Relaxed crystal structures

MgCoP4O12 (C2/c), relaxed in r2SCAN+U:
{"group": "C2/c", "cell": {"a": 11.768, "b": 8.267, "c": 10.023, "beta": 119.01}, "sites": [["Mg", "4e", 0, 0.552, 0.25], ["Co", "4c", 0.25, 0.25, 0], ["P", "8f", 0.0093, 0.2389, 0.4778], ["P", "8f", 0.1972, 0.0097, 0.6958], ["O", "8f", 0.0292, 0.3803, 0.4033], ["O", "8f", 0.0465, 0.2608, 0.9158], ["O", "8f", 0.0766, 0.108, 0.1495], ["O", "8f", 0.1447, 0.146, 0.5664], ["O", "8f", 0.1995, 0.421, 0.8225], ["O", "8f", 0.2326, 0.0777, 0.8466]]}

ZnCo3Fe8O16 (P-4m2), relaxed in r2SCAN+U:
{"group": "P-4m2", "cell": {"a": 5.977, "c": 8.452}, "sites": [["Zn", "1a", 0, 0, 0], ["Co", "1c", 0.5, 0.5, 0.5], ["Co", "2g", 0, 0.5, 0.2498], ["Fe", "4j", 0.2498, 0, 0.375], ["Fe", "4k", 0.2502, 0.5, 0.8752], ["O", "4j", 0.2306, 0, 0.6152], ["O", "4j", 0.2695, 0, 0.1346], ["O", "4k", 0.2305, 0.5, 0.6348], ["O", "4k", 0.2697, 0.5, 0.1153]]}

ZnCo3Fe8O16 (Cm), relaxed in r2SCAN+U:
{"group": "Cm", "cell": {"a": 10.302, "b": 5.962, "c": 10.306, "beta": 109.83}, "sites": [["Zn", "2a", 0.1839, 0, 0.5623], ["Fe", "2a", 0.6837, 0, 0.0636], ["Fe", "2a", 0.8158, 0, 0.4378], ["Fe", "2a", 0.3152, 0, 0.9345], ["Co", "2a", -0.0003, 0, -0.0007], ["Co", "2a", 0.2493, 0, 0.2491], ["Co", "2a", 0.7502, 0, 0.7507], ["Fe", "2a", 0.5012, 0, 0.503], ["Fe", "4b", 0, 0.247, 0.2477], ["Fe", "4b", 0.5006, 0.2503, 0.7507], ["O", "2a", 0.114, 0, 0.3587], ["O", "2a", 0.3884, 0, 0.6291], ["O", "4b", 0.116, 0.2677, 0.6282], ["O", "2a", 0.6172, 0, 0.8691], ["O", "2a", 0.8802, 0, 0.132], ["O", "4b", 0.6188, 0.2553, 0.1296], ["O", "2a", 0.8832, 0, 0.6325], ["O", "2a", 0.6162, 0, 0.3721], ["O", "4b", 0.882, 0.2601, 0.3734], ["O", "2a", 0.3822, 0, 0.1326], ["O", "2a", 0.1184, 0, 0.8668], ["O", "4b", 0.3806, 0.2563, 0.8693]]}

Co2Si(P2O7)2 (C2/c), relaxed in r2SCAN+U:
{"group": "C2/c", "cell": {"a": 16.95, "b": 4.956, "c": 12.269, "beta": 103.25}, "sites": [["Co", "8f", 0.2466, 0.1489, 0.1305], ["Si", "4e", 0, 0.8418, 0.25], ["P", "8f", 0.1249, 0.3658, 0.6339], ["P", "8f", 0.1359, 0.1682, 0.414], ["O", "8f", 0.0445, 0.3488, 0.6762], ["O", "8f", 0.0644, 0.0321, 0.33], ["O", "8f", 0.094, 0.2194, 0.516], ["O", "8f", 0.1426, 0.3449, 0.1179], ["O", "8f", 0.1538, 0.4311, 0.3663], ["O", "8f", 0.1924, 0.1962, 0.7039], ["O", "8f", 0.2048, 0.0269, 0.953]]}

ZnCoAl4O8 (F-43m), relaxed in r2SCAN+U:
{"group": "F-43m", "cell": {"a": 8.093}, "sites": [["Zn", "4a", 0, 0, 0], ["Co", "4c", 0.25, 0.25, 0.25], ["Al", "16e", 0.6249, 0.6249, 0.6249], ["O", "16e", 0.3896, 0.3896, 0.3896], ["O", "16e", 0.8608, 0.8608, 0.8608]]}
